Relaxed structures: V7Ru

One point defect at a time was put into V7Ru: V vacancy (next to 8 V); V vacancy (next to 2 Ru and 6 V); V-on-Ru antisite. The perfect cell has 32 atoms. Its lattice was held, and the atoms relaxed.

A neutral V vacancy (next to 8 V) in V7Ru (Im-3m), 32-atom cell, relaxed in r2SCAN:
{"group": "I4/mmm", "cell": {"a": 8.416, "c": 11.902}, "sites": [["Ru", "4c", 0, 0.5, 0], ["Ru", "4e", 0, 0, 0.2493], ["V", "2a", 0, 0, 0], ["V", "4d", 0, 0.5, 0.25], ["V", "8f", 0.25, 0.25, 0.25], ["V", "8h", 0.2434, 0.2434, 0], ["V", "16n", 0, 0.2405, 0.3793], ["V", "16n", 0, 0.2542, 0.1268]]}

A neutral V vacancy (next to 8 V) in V7Ru (Im-3m), 32-atom cell, relaxed in PBEsol:
{"group": "I4/mmm", "cell": {"a": 8.356, "c": 11.818}, "sites": [["Ru", "4c", 0, 0.5, 0], ["Ru", "4e", 0, 0, 0.2491], ["V", "2a", 0, 0, 0], ["V", "4d", 0, 0.5, 0.25], ["V", "8f", 0.25, 0.25, 0.25], ["V", "8h", 0.2445, 0.2445, 0], ["V", "16n", 0, 0.2414, 0.3788], ["V", "16n", 0, 0.254, 0.1266]]}

A neutral V vacancy (next to 2 Ru and 6 V) in V7Ru (Im-3m), 32-atom cell, relaxed in r2SCAN:
{"group": "R-3m", "cell": {"a": 8.416, "c": 20.615}, "sites": [["Ru", "6c", 0, 0, 0.124], ["Ru", "6c", 0, 0, 0.3739], ["V", "3b", 0, 0, 0.5], ["V", "6c", 0, 0, 0.2491], ["V", "9d", 0, 0.5, 0.5], ["V", "9e", 0, 0.5, 0], ["V", "18h", 0.0007, 0.5004, 0.2482], ["V", "18h", 0.0035, 0.5017, 0.8765], ["V", "18h", 0.0138, 0.5069, 0.6263]]}

A neutral V vacancy (next to 2 Ru and 6 V) in V7Ru (Im-3m), 32-atom cell, relaxed in PBEsol:
{"group": "R-3m", "cell": {"a": 8.356, "c": 20.469}, "sites": [["Ru", "6c", 0, 0, 0.1235], ["Ru", "6c", 0, 0, 0.3741], ["V", "3b", 0, 0, 0.5], ["V", "6c", 0, 0, 0.2491], ["V", "9d", 0, 0.5, 0.5], ["V", "9e", 0, 0.5, 0], ["V", "18h", 0.0007, 0.5004, 0.2486], ["V", "18h", 0.0034, 0.5017, 0.8762], ["V", "18h", 0.0115, 0.5057, 0.626]]}

A neutral V-on-Ru antisite in V7Ru (Im-3m), 32-atom cell, relaxed in r2SCAN:
{"group": "Fm-3m", "cell": {"a": 11.902}, "sites": [["Ru", "4b", 0, 0, 0.5], ["Ru", "8c", 0.25, 0.25, 0.25], ["V", "4a", 0, 0, 0], ["V", "24d", 0, 0.25, 0.25], ["V", "24e", 0, 0, 0.2463], ["V", "32f", 0.125, 0.125, 0.375], ["V", "32f", 0.1254, 0.1254, 0.1254]]}

A neutral V-on-Ru antisite in V7Ru (Im-3m), 32-atom cell, relaxed in PBEsol:
{"group": "Fm-3m", "cell": {"a": 11.818}, "sites": [["Ru", "4b", 0, 0, 0.5], ["Ru", "8c", 0.25, 0.25, 0.25], ["V", "4a", 0, 0, 0], ["V", "24d", 0, 0.25, 0.25], ["V", "24e", 0, 0, 0.247], ["V", "32f", 0.1249, 0.1249, 0.3751], ["V", "32f", 0.1252, 0.1252, 0.1252]]}
